Relaxed surfaces of Sr5Ta6O20 (P-1)

Miller indices refer to the conventional cell with roughly a = 7.8 Å, b = 5.7 Å, c = 19.3 Å, alpha = 95.6°, beta = 84.2°, gamma = 90.0°. A slab's termination, or an adsorbate's site, needn't be the most stable one. Unless it was free, the lattice is the bulk crystal's, which may come from another functional.

A (113) slab (200 O, 50 Sr and 60 Ta atoms), relaxed in r2SCAN+rVV10 with the first 72 atoms held:
310
Lattice="9.6764 0 0 3.219 24.0758 0 0 0 34.9398" pbc="T T F"
O 8.256 10.358 15.159
O 7.291 19.038 15.19
O 5.001 3.398 15.548
O 9.872 20.157 15.549
Sr 1.645 6.908 15.623
O 6.326 6.692 15.735
Sr 4.877 19.942 15.662
O 11.197 23.452 15.737
O 8.907 7.812 16.095
O 7.942 16.491 16.126
O 3.92 8.04 16.228
O 5.597 0.713 16.313
O 5.803 11.398 16.275
Sr 3.313 11.589 16.283
Ta 9.702 9.802 16.425
O 10.538 11.438 16.414
O 12.353 21.104 16.412
Ta 3.339 22.928 16.436
Ta 8.073 6.14 16.516
O 0.609 0.798 16.638
Ta 11.331 19.316 16.613
Ta 6.413 2.514 16.703
O 2.579 3.919 16.695
Sr 6.531 13.953 16.659
Ta 9.676 15.676 16.693
O 5.416 17.596 16.659
O 7.69 21.291 16.74
O 7.224 4.274 16.805
O 8.992 13.953 16.787
O 4.108 13.948 16.927
O 10.313 17.722 16.943
Sr 3.168 1.282 17.139
O 9.809 5.376 17.099
O 5.09 22.306 17.079
Sr 4.837 5.416 17.376
O 1.474 8.79 17.353
O 11.422 15.286 17.587
Sr 8.058 18.66 17.564
O 3.086 18.7 17.84
Sr 9.727 22.794 17.801
O 7.806 1.77 17.861
O 2.582 6.354 17.996
O 8.787 10.127 18.013
O 5.671 19.802 18.135
O 5.205 2.785 18.2
Ta 3.219 8.4 18.247
O 3.904 10.123 18.153
O 10.316 20.157 18.245
Ta 6.482 21.562 18.237
Ta 1.565 4.76 18.326
O 7.479 6.479 18.281
Sr 6.364 10.123 18.281
O 12.286 23.278 18.302
Ta 4.822 17.935 18.424
Ta 9.556 1.147 18.503
O 0.543 2.972 18.528
O 2.358 12.638 18.525
Ta 3.193 14.274 18.515
O 7.299 23.362 18.627
Sr 9.583 12.487 18.657
O 7.092 12.678 18.665
O 8.975 16.036 18.712
O 4.953 7.584 18.814
O 3.988 16.264 18.845
O 1.698 0.624 19.203
O 6.57 17.384 19.204
Sr 8.018 4.134 19.278
Sr 11.251 17.168 19.317
O 3.023 3.918 19.39
O 7.895 20.678 19.392
O 5.605 5.038 19.75
O 4.639 13.718 19.781
O 7.629 20.684 7.59
O 5.852 0.746 7.925
O 6.999 16.208 7.933
Sr 8.173 1.229 8.385
Sr 8.058 18.393 8.441
O 3.208 11.919 8.459
O 5.729 13.28 8.506
O 5.22 4.29 8.582
O 2.341 6.966 8.554
O 5.142 21.988 8.775
Ta 6.755 14.813 9.05
Ta 6.839 21.247 9.1
Ta 4.83 11.699 9.222
O 4.137 9.641 9.344
O 8.645 3.627 9.375
O 12.12 23.203 9.391
O 1.515 2.563 9.512
O 7.308 6.091 9.534
O 6.2 19.496 9.548
Ta 5.243 0.753 9.621
Ta 6.689 4.164 9.6
Ta 3.405 7.92 9.649
O 9.195 9.413 9.611
O 11.054 19.571 9.598
O 8.44 14.292 9.65
O 7.302 23.281 9.67
O 6.587 10.804 9.754
O 6.49 2.293 9.942
Sr 9.721 7.018 9.856
Sr 3.689 20.471 9.921
Sr 1.595 10.847 9.991
Sr 1.778 0.014 10.06
O 8.497 20.876 10.285
Sr 3.431 4.221 10.418
O 4.656 6.864 10.534
O 5.869 15.463 10.509
O 9.149 11.958 10.68
O 10.714 15.5 10.717
O 9.709 23.915 10.661
O 3.919 1.712 10.814
Ta 9.914 3 10.751
Ta 8.111 10.35 10.813
O 9.036 1.263 10.853
O 2.115 8.342 10.904
Sr 3.431 15.888 10.919
O 8.889 18.258 10.91
O 4.413 12.069 10.961
Ta 9.832 13.904 10.997
Ta 9.955 19.826 11.005
Ta 11.554 23.419 11.138
O 0.997 4.843 11.217
O 7.022 8.502 11.189
O 6 4.653 11.287
Ta 6.575 6.686 11.254
O 4.043 18.36 11.344
O 1.812 12.97 11.429
O 5.918 21.39 11.517
O 10.809 21.68 11.575
O 3.618 22.865 11.825
Sr 6.62 18.897 11.873
O 8.339 6.256 11.963
Sr 4.979 9.758 12.03
Sr 8.17 22.56 12.034
O 1.584 2.132 12.135
O 9.636 9.508 12.177
O 2.57 10.582 12.402
O 11.18 19.151 12.494
O 8.886 3.55 12.586
O 7.202 10.752 12.594
O 4.058 14.249 12.626
O 9.029 14.296 12.571
Ta 3.355 1.633 12.747
Sr 6.508 14.464 12.746
O 6.024 23.833 12.689
Ta 3.279 12.572 12.755
Sr 9.84 16.811 12.802
Ta 1.626 8.958 12.912
O 3.906 3.546 12.978
Ta 9.751 5.246 13.024
Ta 3.277 18.477 13.04
O 8.636 20.273 13.011
Ta 5.015 22.098 13.001
O 5.902 6.715 13.081
O 10.58 7.058 13.141
O 2.662 16.72 13.073
O 11.053 24.034 13.124
O 7.409 16.831 13.27
O 3.912 20.502 13.282
O 5.175 0.965 13.363
O 3.456 8.165 13.428
Sr 6.515 4.113 13.631
Sr 8.113 8.235 13.722
O 4.765 11.657 13.685
O 5.048 18.101 13.946
Sr 11.365 21.43 13.949
Sr 9.776 1.536 14.132
O 1.445 4.508 14.181
O 6.387 21.458 14.246
O 2.377 12.936 14.333
O 5.851 9.164 14.38
Ta 6.55 0.269 14.54
O 7.216 12.923 14.49
O 8.988 22.549 14.463
O 2.719 1.942 14.631
O 8.568 5.552 14.553
Ta 6.545 11.183 14.562
Sr 9.645 12.917 14.632
O 3.946 22.941 14.587
Ta 4.843 7.552 14.651
O 10.841 9.277 14.696
Ta 3.2 3.909 14.839
O 5.641 15.436 14.844
Ta 8.155 20.706 14.782
O 3.84 5.735 14.87
Ta 6.504 17.076 14.88
O 7.37 2.063 14.962
Sr 3.17 15.299 15.005
O 10.351 15.501 14.976
O 2.598 18.801 15.054
O 10.297 5.275 19.886
Sr 9.726 8.777 19.934
O 2.544 8.575 19.964
O 5.525 22.013 19.978
Ta 6.391 6.999 20.06
O 7.255 8.64 20.096
O 9.056 18.341 20.07
Ta 9.695 20.166 20.101
Ta 4.741 3.37 20.158
O 2.054 14.798 20.244
Sr 3.251 11.159 20.307
Ta 8.052 16.524 20.289
O 10.176 22.134 20.309
O 8.949 1.134 20.353
O 5.68 11.153 20.45
Ta 6.35 12.893 20.378
O 4.327 18.524 20.387
Ta 6.345 23.807 20.399
O 3.908 1.527 20.477
O 10.518 11.14 20.607
O 7.044 14.912 20.56
O 6.508 2.618 20.694
O 11.45 19.568 20.758
Sr 3.119 22.54 20.808
Sr 1.531 2.646 20.99
O 7.847 5.975 20.994
Sr 4.782 15.841 21.217
O 8.13 12.419 21.255
Sr 6.38 19.963 21.309
O 9.439 15.911 21.512
O 7.721 23.111 21.577
O 8.984 3.574 21.658
O 5.487 7.245 21.67
O 1.843 0.042 21.816
O 2.316 17.018 21.799
Ta 7.88 1.978 21.939
O 4.259 3.803 21.929
Ta 9.619 5.598 21.9
O 10.233 7.356 21.867
O 6.993 17.36 21.859
Ta 3.144 18.829 21.916
Ta 11.27 15.118 22.028
O 8.99 20.53 21.962
Sr 3.056 7.265 22.138
Sr 6.387 9.612 22.194
Ta 9.616 11.503 22.185
Ta 9.54 22.443 22.193
O 6.871 0.243 22.251
O 8.838 9.827 22.314
O 5.693 13.324 22.345
O 1.715 4.925 22.446
O 3.866 9.78 22.369
O 4.009 20.526 22.353
O 10.325 13.494 22.538
O 3.259 14.568 22.763
O 11.311 21.944 22.805
Sr 4.725 1.516 22.906
Sr 7.917 14.318 22.91
O 4.556 17.82 22.977
O 9.277 1.211 23.115
Sr 6.276 5.179 23.067
O 2.086 2.395 23.365
O 6.977 2.686 23.423
O 11.083 11.106 23.51
O 8.852 5.716 23.596
Ta 6.321 17.39 23.686
O 11.898 19.233 23.723
O 6.895 19.423 23.653
Ta 1.341 0.657 23.802
O 5.873 15.574 23.751
Ta 2.94 4.25 23.934
Ta 3.063 10.172 23.943
O 4.006 5.818 24.03
Sr 9.465 8.188 24.021
O 8.483 12.007 23.979
O 10.78 15.733 24.036
Ta 4.784 13.726 24.127
O 8.977 22.364 24.125
O 3.86 22.813 24.087
O 2.181 8.576 24.223
Ta 2.982 21.076 24.189
O 3.187 0.161 24.279
O 3.747 12.118 24.26
O 7.026 8.613 24.431
O 8.239 17.212 24.406
Sr 9.465 19.855 24.522
O 4.398 3.2 24.655
Sr 11.301 13.229 24.949
Sr 11.118 24.062 24.88
Sr 9.206 3.605 25.019
O 6.405 21.783 24.997
Sr 3.175 17.058 25.083
O 6.308 13.271 25.186
O 5.593 0.795 25.27
O 1.841 4.505 25.342
O 4.455 9.784 25.29
O 3.7 14.662 25.329
Ta 9.49 16.155 25.291
Ta 6.206 19.912 25.339
Ta 7.652 23.322 25.319
O 6.696 4.58 25.392
O 5.587 17.985 25.406
O 11.38 21.512 25.428
O 0.775 0.873 25.549
O 8.758 14.435 25.596
O 4.251 20.449 25.564
Ta 8.065 12.376 25.718
Ta 6.056 2.829 25.84
Ta 6.14 9.263 25.89
O 7.754 2.088 26.165
O 7.166 10.795 26.434
O 10.554 17.11 26.385
O 7.675 19.786 26.358
Sr 4.837 5.682 26.499
O 9.687 12.157 26.481
Sr 4.722 22.847 26.555
O 5.896 7.868 27.007
O 7.043 23.33 27.015
O 5.266 3.392 27.35

A (-112) slab (120 O, 30 Sr and 36 Ta atoms), relaxed in r2SCAN+rVV10 with the first 76 atoms held:
186
Lattice="9.677 0 0 3.2699 22.7618 0 0 0 27.6641" pbc="T T F"
O 1.49 1.997 11.643
O 10.373 10.063 11.744
Sr 3.188 10.224 11.712
O 7.252 6.436 11.818
Ta 6.477 14.322 11.807
O 10.372 16.092 11.84
O 5.628 10.089 11.855
O 7.319 12.673 11.944
O 2.574 6.67 11.958
Ta 6.47 8.44 11.991
O 5.695 16.325 11.98
Sr 9.759 12.538 12.087
O 2.574 12.699 12.054
O 3.106 17.466 12.232
O 11.457 20.765 12.156
Ta 8.092 4.805 12.383
Sr 8.104 17.261 12.361
O 4.162 22.143 12.621
O 3.91 2.617 12.744
O 8.945 2.974 12.83
Ta 9.762 1.213 12.859
Ta 9.629 20.297 12.898
O 9.151 22.254 12.938
O 6.357 4.093 13.031
O 5.017 7.517 13.009
O 10.303 18.481 13.021
O 5.031 13.856 13.105
Sr 1.663 4.159 13.298
O 5.283 18.699 13.33
Sr 3.324 0.016 13.398
Ta 11.322 16.71 13.356
O 7.384 8.875 13.532
O 7.573 14.996 13.55
O 7.886 19.73 13.586
O 2.596 8.904 13.701
Ta 3.296 13.076 13.727
Sr 9.809 8.923 13.824
Sr 6.441 11.368 13.84
O 2.657 15.146 13.802
O 3.916 5.144 13.862
Ta 3.277 7.215 13.937
O 3.977 11.386 13.963
O 8.364 0.561 14.078
O 8.677 5.295 14.114
O 8.866 11.416 14.132
O 1.29 1.592 14.335
Ta 4.928 3.581 14.308
Sr 3.249 20.275 14.266
Sr 4.911 16.131 14.366
O 5.947 1.809 14.643
O 1.542 6.434 14.559
O 9.893 16.198 14.633
O 11.233 12.774 14.655
O 10.369 20.799 14.726
O 7.305 17.317 14.834
Ta 6.488 19.078 14.806
Ta 9.89 22.756 14.766
O 2.663 17.674 14.92
O 5.681 20.91 15.043
Sr 8.147 3.03 15.303
Ta 8.158 15.485 15.281
O 3.467 2.824 15.432
O 8.063 22.288 15.508
O 3.999 7.592 15.61
Sr 6.491 7.753 15.577
O 0.878 3.965 15.684
O 8.932 7.617 15.72
Ta 9.78 11.851 15.673
O 3.999 13.621 15.706
O 5.878 4.199 15.824
O 10.622 10.202 15.809
O 8.999 13.854 15.846
Ta 9.773 5.969 15.857
O 5.877 10.227 15.92
Sr 3.385 10.067 15.953
O 5.083 18.293 16.021
O 2.413 11.433 7.025
O 4.015 8.586 7.546
O 6.625 7.465 7.802
Sr 10.163 12.726 7.984
O 7.069 18.788 8.034
Ta 3.177 10.219 8.125
O 9.057 14.826 8.066
O 7.467 2.464 8.224
O 4.653 0.101 8.368
Ta 4.986 7.211 8.524
Sr 4.835 19.601 8.529
O 5.661 5.215 8.729
O 10.296 5.01 9.056
O 2.517 1.817 9.219
Ta 6.382 3.516 9.196
O 3.219 6.394 9.195
O 1.826 9.841 9.343
O 4.321 11.035 9.262
O 8.962 10.997 9.29
O 11.273 16.286 9.293
Sr 8.196 6.429 9.363
O 4.461 22.089 9.389
Ta 6.431 22.662 9.351
Sr 9.763 2.605 9.511
O 11.607 20.969 9.544
Ta 7.841 19.107 9.633
O 6.757 20.799 9.612
Ta 9.606 15.498 9.663
O 4.219 17.533 9.719
O 10.242 7.629 9.873
O 9.008 17.599 9.856
Sr 6.514 11.559 9.955
O 10.476 13.81 10.091
O 5.14 2.608 10.222
Ta 1.67 5.999 10.249
O 5.37 7.782 10.237
Ta 9.696 9.499 10.151
Sr 9.668 22.594 10.315
O 7.647 4.063 10.43
O 5.43 13.823 10.364
Sr 11.285 18.491 10.398
Sr 3.111 14.858 10.535
O 7.941 8.851 10.685
O 2.735 4.259 10.785
Ta 3.161 21.524 10.815
Ta 3.235 2.447 10.935
O 7.97 15.171 10.855
O 6.624 18.513 10.879
O 3.811 0.423 11.041
O 4.11 19.818 10.975
O 9.095 20.148 10.965
O 8.82 0.638 11.09
Ta 4.802 17.956 11.417
Sr 4.778 5.56 11.486
O 9.81 5.296 11.58
O 6.44 14.995 16.084
Ta 1.771 2.335 16.247
Sr 11.472 14.731 16.178
O 7.43 19.653 16.574
O 12.439 19.868 16.623
O 7.155 0.142 16.699
O 2.463 0.472 16.689
Ta 3.338 17.844 16.729
O 9.627 1.778 16.785
O 8.28 5.12 16.809
Ta 6.682 21.529 16.849
O 3.838 16.032 16.879
O 8.309 11.439 16.98
Sr 3.462 5.432 17.129
O 8.603 16.228 17.234
Sr 4.965 1.799 17.266
O 1.143 6.467 17.3
Sr 9.852 20.458 17.349
O 10.881 12.509 17.427
Ta 4.903 14.291 17.415
O 11.11 17.683 17.442
Ta 6.554 10.792 17.513
O 5.774 6.481 17.573
Sr 9.736 8.732 17.709
O 7.242 2.692 17.809
O 6.008 12.662 17.791
O 2.354 2.758 17.945
Ta 8.409 1.184 18.031
Ta 6.644 4.793 18.001
O 7.913 22.084 18.12
O 12.763 22.254 18.052
Sr 6.487 17.686 18.153
O 4.747 10.449 18.321
Sr 8.054 13.862 18.301
Ta 3.412 20.391 18.313
O 5.382 20.964 18.275
O 4.977 4.005 18.371
O 2.252 9.256 18.402
O 7.288 9.293 18.374
O 4.056 18.474 18.445
O 3.354 13.897 18.469
Ta 9.868 16.775 18.468
O 5.954 15.281 18.608
O 10.589 15.076 18.935
Sr 1.738 0.689 19.135
Ta 11.264 13.079 19.14
O 11.597 20.19 19.296
O 8.783 17.827 19.44
Ta 3.396 10.072 19.539
O 9.182 1.502 19.63
O 7.193 5.465 19.598
Sr 6.087 7.565 19.68
O 9.625 12.825 19.862
O 2.558 11.705 20.118
O 4.16 8.858 20.639

A (2-12) slab (160 O, 40 Sr and 48 Ta atoms), relaxed in r2SCAN+rVV10 with the first 120 atoms held:
248
Lattice="13.7672 0 0 -5.3197 19.4911 0 0 0 29.8885" pbc="T T F"
Sr 8.359 3.122 12.045
Ta 4.938 3.836 11.959
O -0.997 7.761 12.009
Sr 1.255 1.48 12.191
O 5.291 16.332 12.227
Ta 4.675 0.766 12.276
Ta 11.526 0.774 12.32
O 6.421 5.036 12.33
O 10.496 9.323 12.427
O -1.692 16.374 12.388
O 5.161 13.355 12.646
O 5.962 2.276 12.722
O 4.019 9.45 12.695
O -4.267 17.54 12.669
O -1.861 13.43 12.841
O -0.863 5.144 12.887
O 3.034 17.812 12.914
O 12.646 2.328 13.004
Ta 0.362 6.846 12.999
Ta 7.229 6.844 13.02
Sr 10.664 6.789 13.001
Sr 3.776 6.916 12.985
O 1.682 11.083 13.061
O 8.453 11.113 13.205
O 0.45 18.928 13.172
O 10.424 4.091 13.329
O 1.573 8.264 13.325
Ta -0.644 14.732 13.315
Ta 6.244 14.715 13.312
O 7.202 18.966 13.363
Sr 9.547 13.343 13.468
Sr 2.85 13.407 13.591
O 10.177 0.921 13.732
O 4.08 4.257 13.677
O 8.179 8.333 13.696
O 0.758 16.335 13.713
Sr 6.087 11.262 13.819
Sr -0.61 11.326 13.941
O 1.735 5.702 14.047
O 3.832 1.087 14.081
Ta 9.581 9.937 14.094
Ta 2.693 9.953 14.098
O 7.364 16.405 14.084
O 8.487 5.741 14.237
O 0.484 13.556 14.205
O 7.255 13.585 14.348
O 1.611 2.849 14.405
Ta 1.708 17.824 14.389
Sr 5.161 17.753 14.425
Ta 8.575 17.823 14.41
Sr -1.727 17.88 14.408
O 1.353 0.034 14.522
O 5.903 6.857 14.496
O -2.97 11.239 14.568
O 8.295 2.902 14.687
O -0.563 7.129 14.74
O 4.918 15.219 14.714
O 3.776 11.313 14.763
O 10.629 8.295 15.021
O -1.559 15.346 14.982
O 7.836 0.142 15.079
Ta 2.731 4.404 15.089
Ta 9.582 4.412 15.133
Sr -0.765 3.698 15.218
O 3.646 8.336 15.183
Ta 9.318 1.341 15.45
Sr 5.898 2.055 15.364
O -3.833 16.908 15.4
Ta 2.402 1.349 15.493
O 11.064 5.611 15.503
O 1.372 9.898 15.601
O 2.952 16.949 15.561
O 9.804 13.931 15.82
O 0.377 18.115 15.842
O 10.605 2.851 15.895
O 8.663 10.025 15.868
O 2.783 14.005 16.014
O 3.78 5.719 16.061
O 7.677 18.387 16.087
O 3.522 2.904 16.177
Ta -1.895 7.42 16.193
Sr 1.54 7.364 16.175
Ta 5.006 7.421 16.173
Sr 8.419 7.491 16.158
O 6.325 11.659 16.234
O 10.413 0.012 16.346
O -0.671 11.688 16.378
O 3.398 0.051 16.536
O 1.301 4.666 16.502
O 6.216 8.839 16.499
Ta -2.88 15.291 16.485
Ta 4 15.307 16.488
Sr 0.423 13.918 16.641
Sr 7.493 13.982 16.764
O 1.053 1.496 16.905
O 8.723 4.832 16.851
O -0.945 8.909 16.87
O 5.402 16.911 16.886
Sr -3.036 11.837 16.992
Sr 4.033 11.901 17.115
O 6.379 6.278 17.22
O 8.476 1.662 17.254
Ta 0.457 10.512 17.267
Ta 7.337 10.529 17.271
O -1.76 16.98 17.257
O -0.637 6.316 17.41
O 5.127 14.131 17.378
O -1.868 14.161 17.521
O 6.254 3.424 17.578
Sr -3.963 18.328 17.598
Ta -0.549 18.398 17.583
Ta 6.352 18.4 17.563
Sr 2.917 18.455 17.581
O 5.996 0.609 17.695
O 10.547 7.432 17.669
O 1.674 11.814 17.741
O -0.829 3.477 17.86
O 4.08 7.704 17.914
O 8.42 11.889 17.936
O -4.206 15.794 17.888
O 7.09 4.477 7.545
O 8.664 0.056 7.674
Sr 6.385 6.803 7.927
O -0.407 4.601 7.988
O 6.212 1.779 8.1
O 4.251 5.957 8.421
O 8.739 6.88 8.516
O 0.906 18.223 8.524
O 1.468 1.605 8.662
O 12.747 1.883 8.672
O 7.252 18.542 8.694
Ta 7.235 0.211 8.757
Ta 7.124 3.345 8.937
O 1.649 7.17 8.882
Sr 10.456 0.962 8.953
Ta 0.419 3.359 8.951
O 0.834 13.65 8.991
Sr 3.893 2.044 9.07
Ta -0.009 0.31 9.22
O 2.097 4.218 9.27
O 7.206 13.762 9.308
O 6.307 8.724 9.444
Sr -0.572 6.582 9.528
O -0.58 8.97 9.547
Ta 2.935 6.11 9.645
O 8.254 1.896 9.693
O -1.699 17.086 9.759
O 3.889 10.399 9.902
O 10.722 10.509 9.916
O 8.414 4.496 9.991
Ta 9.473 6.173 9.98
O 5.663 3.549 10.113
O -4.279 16.017 10.249
O -4.012 18.735 10.158
O 10.768 7.589 10.263
Sr 5.122 12.463 10.255
Ta 1.758 14.35 10.337
Ta 8.576 14.346 10.338
Sr -1.667 12.575 10.368
O 2.849 18.699 10.35
Sr 1.68 9.296 10.539
O 2.859 16.011 10.451
O 5.448 0.476 10.586
O 11.078 5 10.626
O 3.672 7.719 10.625
O -0.258 3.526 10.742
Ta 5.058 9.212 10.737
Sr 0.408 17.493 10.729
Ta -1.89 9.349 10.794
Sr 8.454 9.714 10.765
O 9.733 13.055 10.86
O 13.016 0.554 10.992
O 2.859 13.11 11.035
Ta -2.872 17.346 11.072
O 3.775 5.113 11.247
Sr 7.5 17.4 11.187
O 5.326 18.825 11.248
O 10.773 2.235 11.264
Ta 3.854 17.464 11.298
O 1.241 6.347 11.415
O 6.218 10.656 11.384
O 3.584 2.304 11.567
O 8.597 6.738 11.566
O -0.866 10.731 11.609
O 0.405 14.648 11.596
Ta 11.948 3.85 11.868
O 7.684 14.765 11.939
O 6.069 7.819 11.997
O -2.102 18.99 11.974
O 1.557 8.95 18.248
O 3.144 15.971 18.204
Sr 10.4 2.889 18.266
Sr 3.88 4.226 18.312
Ta 7.269 4.861 18.319
Ta 0.395 4.945 18.385
O 12.351 0.856 18.5
Ta 0.256 1.897 18.493
O 8.354 9.038 18.624
O 0.867 17.517 18.587
O 5.914 10.407 18.704
O 7.617 17.601 18.701
Ta 6.906 1.919 18.775
O 2.019 6.204 18.795
O 0.542 14.497 19.025
O 1.412 3.358 19.08
O -0.521 10.528 19.114
O 5.015 18.49 19.146
Ta 9.653 7.894 19.205
O 7.343 14.424 19.172
O -1.557 18.835 19.205
O 8.185 3.453 19.296
Sr 6.126 7.684 19.269
Ta 2.648 7.951 19.373
O 1.196 0.641 19.55
O 8.582 6.444 19.486
Sr -0.508 7.744 19.53
O 5.948 5.327 19.553
O -3.17 11.701 19.644
Sr -1.803 15.539 19.704
Ta 8.531 15.81 19.741
Sr 5.038 15.185 19.755
Ta 1.621 15.853 19.765
O 8.012 0.622 19.903
O -0.49 5.445 19.9
O 3.809 11.951 19.877
O 5.626 1.99 20.022
Sr 1.466 12.573 20.158
O -3.699 17.262 20.15
Ta 5.007 10.659 20.31
Sr 8.397 12.572 20.32
O 10.987 8.756 20.357
O 4.206 8.895 20.403
Ta -1.921 10.619 20.353
O 2.719 14.601 20.62
O 9.677 14.608 20.563
Ta 3.917 18.874 20.61
O 1.527 8.074 20.785
O 2.901 17.364 20.809
Sr 0.298 18.901 20.847
O 0.267 16.392 20.911
Ta -3.132 18.93 20.88
O 7.238 16.377 20.975
Sr 7.273 18.762 21.024
O 6.356 11.241 21.361
O -1.169 11.393 21.748
O 5.044 19.336 21.928
O -1.691 18.952 21.972
O -4.471 19.227 22.052

A (1-13) slab (120 O, 30 Sr and 36 Ta atoms), relaxed in r2SCAN+rVV10 with the first 93 atoms held:
186
Lattice="9.677 0 0 0.4321 21.9524 0 0 0 29.8944" pbc="T T F"
O 5.026 9.651 12.005
O 7.446 10.914 11.982
O 9.414 14.376 12.049
O 2.021 21.877 11.961
O 0.965 4.468 12.054
O 4.414 14.142 12.188
Ta 6.592 6.409 12.521
Ta 0.439 16.377 12.507
Sr 2.006 13.364 12.831
Sr 3.653 18.076 12.811
Sr 6.906 20.493 12.813
Sr 8.247 3.494 12.876
O 3.552 3.761 12.944
O 7.332 8.256 12.946
O 4.443 20.61 12.855
O 9.331 20.772 12.908
O 2.643 8.588 12.998
O 1.161 18.029 12.968
O 6.094 18.138 12.998
O 7.003 13.379 13.073
Sr 0.212 7.602 13.189
Ta 0.137 0.383 13.256
O 4.849 6.746 13.347
Ta 3.621 10.35 13.272
O 1.233 2.238 13.489
O 5.994 2.531 13.476
O 8.381 16.555 13.489
O 4.826 11.829 13.638
O 9.483 12.204 13.593
Ta 1.818 3.993 13.879
Ta 5.254 13.866 13.892
O 2.246 6.031 14.133
O 7.266 5.656 14.178
O 8.368 1.305 14.281
O 1.078 15.329 14.295
O 5.839 15.622 14.282
O 2.223 11.114 14.424
Ta 3.451 7.51 14.499
Ta 6.935 17.477 14.515
Sr 6.86 10.257 14.582
O 9.746 4.481 14.698
O 4.429 9.272 14.772
O 9.417 9.604 14.825
O 3.52 14.099 14.826
O 1.41 21.674 14.773
O 6.343 21.783 14.803
Sr 5.066 4.496 14.939
Sr 8.502 14.366 14.894
O 7.85 19.04 14.862
O 3.061 19.202 14.916
Sr 0.598 19.319 14.958
Sr 3.851 21.736 14.96
Ta 0.48 11.451 15.249
Ta 6.633 1.483 15.264
O 2.658 3.717 15.582
O 7.335 3.484 15.722
O 6.107 13.391 15.717
O 9.303 6.946 15.789
O 2.046 8.209 15.766
O 5.483 17.936 15.81
Ta 8.285 5.111 15.897
Ta 2.09 14.981 15.883
O 4.893 2.157 15.969
O 8.329 11.883 16.014
O 1.072 13.147 15.99
O 4.268 6.701 16.062
O 3.04 16.608 16.057
O 7.717 16.375 16.197
Ta 0.219 8.641 16.53
Ta 3.742 18.609 16.515
Sr 0.101 0.773 16.821
Sr 5.309 15.596 16.84
Sr 6.956 20.309 16.819
O 7.314 0.89 16.863
O 2.526 1.052 16.917
Sr 1.873 5.727 16.885
O 6.856 5.993 16.953
O 0.958 10.489 16.954
O 5.947 10.82 17.007
O 4.465 20.262 16.976
O 9.397 20.371 17.006
O 0.629 15.612 17.081
Sr 3.515 9.835 17.197
Ta 3.44 2.615 17.264
Ta 6.924 12.582 17.28
O 8.152 8.978 17.355
O 4.536 4.47 17.497
O 9.297 4.763 17.485
O 2.008 18.787 17.498
O 8.129 14.062 17.646
O 3.109 14.436 17.601
Ta 5.121 6.226 17.887
Ta 8.557 16.099 17.901
O 8.809 9.136 7.997
O 6.205 19.704 8.085
O 1.017 12.012 8.162
Sr 8.407 11.497 8.569
O 7.264 0.628 8.674
O 2.892 16.324 8.923
O 9.168 6.389 8.986
Sr 4.314 18.183 8.982
O 0.282 1.266 9.2
O 3.599 10.937 9.223
Ta 6.885 20.935 9.211
Ta 9.678 8.329 9.331
O 1.772 4.434 9.478
Sr 6.998 5.487 9.489
O 1.403 9.55 9.573
O 6.476 10.125 9.58
O 5.105 14.577 9.623
Ta 1.96 11.674 9.664
Ta 8.37 1.793 9.85
O 8.665 3.667 9.872
O 2.586 13.448 10.243
O 7.498 13.153 10.299
Ta 3.527 15.292 10.288
Ta 0.531 5.385 10.364
Sr 3.423 8.659 10.449
O 8.009 20.157 10.41
O 5.455 21.28 10.367
O 3.072 19.799 10.506
Sr 5.12 12.248 10.578
O 6.405 2.262 10.735
O 1.349 7.034 10.699
Sr 1.699 2.414 10.823
O 6.082 7.349 10.79
O 8.664 8.728 10.804
O 9.87 11.793 10.793
O 4.621 16.857 10.92
O 9.266 17.059 11.013
Sr 0.51 19.312 10.954
Sr 6.829 15.558 11.144
Ta 6.777 9.318 11.183
Ta 3.76 21.326 11.341
O 3.825 1.411 11.423
O 8.91 1.414 11.642
O 8.281 5.799 11.64
O 5.799 4.675 11.679
O 2.768 11.108 11.763
Ta 8.513 12.649 11.782
O 2.173 15.803 11.842
Ta 5.081 2.876 11.911
O 5.588 8.211 17.919
O 1.987 3.478 18.235
O 0.798 7.874 18.228
Sr 6.783 3.101 18.443
O 5.455 13.447 18.436
Ta 0.436 19.474 18.429
Ta 6.793 9.626 18.518
Sr 0.432 12.321 18.482
O 4.466 17.727 18.473
O 3.33 6.89 18.564
O 2.886 11.713 18.613
O 4.437 1.897 18.668
O 7.717 11.463 18.735
O 9.213 2.022 18.814
O 9.582 17.496 18.761
Sr 3.748 21.753 18.858
Sr 8.335 6.597 19.031
Sr 2.222 16.261 18.971
O 6.955 16.325 19.015
Ta 3.589 13.273 19.214
O 8.253 19.587 19.236
O 1.25 20.775 19.443
Ta 0.369 3.703 19.497
O 5.901 21.051 19.522
O 5.88 5.95 19.559
O 5.025 10.08 19.557
O 0.981 5.731 19.842
O 1.962 14.067 19.801
O 8.318 4.261 19.948
Ta 2.093 7.31 19.878
Ta 5.482 17.133 19.896
O 7.373 8.697 20.03
O 2.236 9.333 20.131
O 4.348 15.921 20.522
Ta 7.047 20.13 20.541
Ta 3.68 10.503 20.717
Sr 9.369 0.803 20.812
O 3.903 12.41 20.939
O 0.922 2.766 20.968
O 6.049 18.518 21.093
Sr 5.44 7.714 21.219
O 3.138 6.988 21.301
O 7.951 21.244 21.627
O 4.3 9.696 22.174
